Relaxed structures: Fm-3m ZrC(100) on P-3m1 Ta2C(10-10)

4 cells of ZrC(100) on 3 of Ta2C(10-10), with [001] along [0001]; the film is strained by +4.9% and −1.1% in the plane and −0.5% along its normal. The learned potential PET-MAD placed the film on the substrate, for up to three pairs of terminations. DFT then relaxed up to 6 Å on each side of the interface, with the rest of the substrate held and the rest of the film rigid, and the same atoms of each slab alone.

The interface (35 C, 30 Ta and 20 Zr atoms), relaxed in r2SCAN+rVV10:
85
Lattice="0 4.9352 0 -9.3079 0 0 0 0 38.4" pbc="T T F"
C -7.758 4.803 7.397
C -4.655 4.803 7.397
C -1.553 4.803 7.397
Ta -6.207 3.725 8.11
Ta -3.105 3.725 8.11
Ta -0.002 3.725 8.11
Ta -7.759 1.2 8.96
Ta -4.656 1.2 8.96
Ta -1.554 1.2 8.96
C -6.207 4.919 9.895
C -3.104 4.919 9.895
C -0.001 4.919 9.895
Ta -7.759 3.669 10.844
Ta -4.656 3.669 10.844
Ta -1.554 3.669 10.844
Ta -6.206 1.255 11.689
Ta -3.104 1.255 11.689
Ta -0.001 1.255 11.689
C -7.757 0 12.593
C -4.654 0 12.593
C -1.551 0 12.593
Ta -6.205 3.683 13.489
Ta -3.103 3.683 13.489
Ta 0 3.683 13.489
Ta -7.757 1.252 14.384
Ta -4.654 1.252 14.384
Ta -1.551 1.252 14.384
C -6.205 4.933 15.279
C -3.101 4.919 15.267
C -0.007 4.926 15.277
Ta -7.766 3.689 16.199
Ta -4.653 3.701 16.217
Ta -1.557 3.684 16.234
Ta -9.289 1.259 17.048
Ta -3.113 1.294 16.996
Ta -6.223 1.27 17.054
C -1.534 0.015 17.948
C -7.748 0.003 17.953
C -4.682 0.07 17.96
Ta -6.218 3.728 18.885
Ta -9.283 3.726 18.997
Ta -3.143 3.97 19.007
Ta -1.614 1.488 19.491
Ta -4.593 1.564 19.551
Ta -7.809 1.166 19.739
C -2.984 0.375 20.94
C -0.393 2.612 20.979
C -5.226 2.785 21.671
C -7.593 0.452 21.819
Zr -2.945 2.803 21.825
Zr -5.306 0.289 21.902
Zr -0.563 0.31 21.858
Zr -7.513 2.952 21.91
C -5.229 0.357 24.122
C -0.611 0.371 24.107
C -2.91 2.825 24.09
C -7.588 2.872 24.126
Zr -2.908 0.345 24.241
Zr -7.585 0.372 24.164
Zr -5.229 2.808 24.158
Zr -0.604 2.826 24.239
C -7.574 0.361 26.48
Zr -5.247 0.361 26.48
C -2.92 0.361 26.48
Zr -0.593 0.361 26.48
Zr -7.574 2.829 26.48
C -5.247 2.829 26.48
Zr -2.92 2.829 26.48
C -0.593 2.829 26.48
Zr -7.576 0.364 28.789
C -5.249 0.358 28.825
Zr -2.922 0.364 28.789
C -0.595 0.358 28.825
C -7.576 2.825 28.825
Zr -5.249 2.832 28.789
C -2.922 2.825 28.825
Zr -0.595 2.832 28.789
C -7.574 0.358 31.129
Zr -5.25 0.36 31.061
C -2.92 0.358 31.129
Zr -0.596 0.36 31.061
Zr -7.577 2.827 31.061
C -5.247 2.826 31.129
Zr -2.923 2.827 31.061
C -0.593 2.826 31.129

The strained slab of Fm-3m ZrC(100) alone (20 C and 20 Zr atoms), relaxed in r2SCAN+rVV10:
40
Lattice="0 4.9352 0 -9.3079 0 0 0 0 22.4" pbc="T T F"
C -7.68 0.444 6.568
Zr -5.354 0.444 6.62
C -3.026 0.444 6.568
Zr -0.7 0.444 6.62
Zr -7.681 2.912 6.62
C -5.353 2.911 6.568
Zr -3.027 2.912 6.62
C -0.699 2.911 6.568
C -5.354 0.443 8.846
C -0.7 0.443 8.846
C -7.681 2.911 8.846
C -3.027 2.911 8.846
Zr -7.681 0.445 8.881
Zr -3.027 0.445 8.881
Zr -5.354 2.913 8.881
Zr -0.7 2.913 8.881
C -7.682 0.445 11.201
Zr -5.355 0.445 11.201
C -3.028 0.445 11.201
Zr -0.701 0.445 11.201
Zr -7.682 2.912 11.201
C -5.355 2.912 11.201
Zr -3.028 2.912 11.201
C -0.701 2.912 11.201
Zr -7.683 0.448 13.51
C -5.356 0.441 13.546
Zr -3.029 0.448 13.51
C -0.703 0.441 13.546
C -7.684 2.909 13.546
Zr -5.356 2.915 13.51
C -3.03 2.909 13.546
Zr -0.702 2.915 13.51
Zr -5.357 0.443 15.783
Zr -0.703 0.443 15.783
Zr -7.684 2.911 15.783
Zr -3.03 2.911 15.783
C -7.681 0.442 15.85
C -3.027 0.442 15.85
C -5.354 2.909 15.85
C -0.7 2.909 15.85

The interface (35 C, 30 Ta and 20 Zr atoms), relaxed in r2SCAN+rVV10:
85
Lattice="0 4.9352 0 -9.3079 0 0 0 0 38.4" pbc="T T F"
Ta -6.208 3.715 7.612
Ta -3.106 3.715 7.612
Ta -0.003 3.715 7.612
Ta -7.757 1.321 8.431
Ta -4.654 1.321 8.431
Ta -1.551 1.321 8.431
C -6.206 0.042 9.306
C -3.103 0.042 9.306
C -0.001 0.042 9.306
Ta -7.756 3.701 10.171
Ta -4.654 3.701 10.171
Ta -1.551 3.701 10.171
Ta -9.306 1.25 11.117
Ta -6.204 1.25 11.117
Ta -3.101 1.25 11.117
C -7.755 0.003 11.984
C -4.652 0.003 11.984
C -1.55 0.003 11.984
Ta -6.205 3.683 12.886
Ta -3.103 3.683 12.886
Ta 0 3.683 12.886
Ta -7.757 1.252 13.781
Ta -4.654 1.252 13.781
Ta -1.551 1.252 13.781
C -6.205 0 14.677
C -3.103 0 14.677
C 0 0 14.677
Ta -7.753 3.694 15.597
Ta -4.654 3.705 15.623
Ta -1.555 3.694 15.597
Ta 0 1.298 16.394
Ta -6.166 1.255 16.469
Ta -3.142 1.255 16.469
C -7.735 0.017 17.322
C -1.572 0.017 17.322
C -4.654 0.027 17.463
Ta 0 3.88 18.304
Ta -6.197 3.742 18.391
Ta -3.111 3.742 18.391
Ta -7.765 1.415 18.922
Ta -1.543 1.415 18.922
Ta -4.654 1.343 19.326
C 0 0.338 19.934
C -6.486 0.001 20.18
C -2.824 0.001 20.18
C 0 1.565 20.717
Zr -0.001 3.781 21.497
Zr -4.654 4.165 21.515
C -6.932 4.309 21.453
C -2.377 4.31 21.453
Zr -6.861 1.777 21.622
C -4.654 1.808 21.561
Zr -2.447 1.777 21.622
C -6.998 1.736 23.839
C -2.311 1.737 23.839
Zr -6.979 4.22 23.819
Zr -2.33 4.22 23.82
C -0.001 4.16 23.783
Zr -4.654 1.76 23.879
C -4.654 4.19 23.854
Zr 0 1.705 23.957
Zr -6.981 1.736 26.176
C -4.654 1.736 26.176
Zr -2.328 1.736 26.176
C -0.001 1.736 26.176
C -6.981 4.203 26.176
Zr -4.654 4.203 26.176
C -2.328 4.203 26.176
Zr -0.001 4.203 26.176
C -6.983 1.732 28.521
Zr -4.656 1.739 28.485
C -2.329 1.732 28.521
Zr -0.002 1.739 28.485
Zr -6.983 4.206 28.485
C -4.656 4.2 28.521
Zr -2.329 4.206 28.485
C -0.002 4.2 28.521
Zr -6.984 1.734 30.758
C -4.654 1.733 30.826
Zr -2.33 1.734 30.758
C 0 1.733 30.826
C -6.981 4.201 30.826
Zr -4.657 4.202 30.758
C -2.327 4.201 30.826
Zr -0.003 4.202 30.758

The interface (35 C, 30 Ta and 20 Zr atoms), relaxed in r2SCAN+rVV10:
85
Lattice="0 4.9352 0 -9.3079 0 0 0 0 38.4" pbc="T T F"
Ta -7.754 1.325 7.366
Ta -4.651 1.325 7.366
Ta -1.549 1.325 7.366
C -9.307 0.079 7.946
C -6.204 0.079 7.946
C -3.101 0.079 7.946
Ta -7.758 3.771 8.847
Ta -4.655 3.771 8.847
Ta -1.552 3.771 8.847
Ta -6.207 1.305 9.877
Ta -3.104 1.305 9.877
Ta -0.002 1.305 9.877
C -7.757 4.931 10.69
C -4.654 4.931 10.69
C -1.552 4.931 10.69
Ta -6.207 3.688 11.578
Ta -3.104 3.688 11.578
Ta -0.002 3.688 11.578
Ta -7.757 1.252 12.505
Ta -4.654 1.252 12.505
Ta -1.551 1.252 12.505
C -6.205 0 13.4
C -3.103 0 13.4
C 0 0 13.4
Ta -7.757 3.683 14.296
Ta -4.654 3.683 14.296
Ta -1.551 3.683 14.296
Ta -6.203 1.248 15.233
Ta -3.102 1.227 15.198
Ta -0.001 1.248 15.233
C -7.756 0.019 16.131
C -4.661 4.908 16.101
C -1.543 4.908 16.1
Ta -3.102 3.595 16.904
Ta -9.28 3.656 16.997
Ta -6.232 3.655 16.997
Ta -4.598 1.148 17.919
Ta -1.606 1.149 17.919
Ta -7.756 1.258 17.942
C -3.102 4.745 18.72
C -6.08 0.062 18.901
C -0.122 0.066 18.902
Ta -4.656 3.518 19.543
Ta -1.544 3.524 19.542
Ta -7.755 4.189 19.776
C -0.799 2.64 21.547
C -5.384 2.636 21.551
C -7.747 0.042 21.737
C -3.091 0.063 21.762
Zr -5.398 0.203 21.836
Zr -0.787 0.204 21.837
Zr -7.744 2.441 21.888
Zr -3.092 2.582 21.917
Zr -7.746 0.093 24.124
C -5.418 0.13 24.07
Zr -3.092 0.117 24.135
C -0.765 0.13 24.07
C -7.746 2.57 24.073
Zr -5.416 2.597 24.144
C -3.092 2.592 24.108
Zr -0.767 2.597 24.145
C -7.746 0.119 26.439
Zr -5.418 0.119 26.439
C -3.091 0.119 26.439
Zr -0.765 0.119 26.439
Zr -7.746 2.586 26.439
C -5.418 2.586 26.439
Zr -3.091 2.586 26.439
C -0.765 2.586 26.439
Zr -7.747 0.121 28.747
Zr -3.093 0.121 28.747
Zr -5.42 2.589 28.747
Zr -0.766 2.589 28.747
C -5.42 0.115 28.783
C -0.767 0.115 28.783
C -7.747 2.583 28.783
C -3.094 2.583 28.783
Zr -5.421 0.117 31.02
Zr -0.767 0.117 31.02
Zr -7.748 2.585 31.02
Zr -3.094 2.585 31.02
C -7.745 0.116 31.088
C -3.091 0.116 31.088
C -5.418 2.583 31.088
C -0.764 2.583 31.088
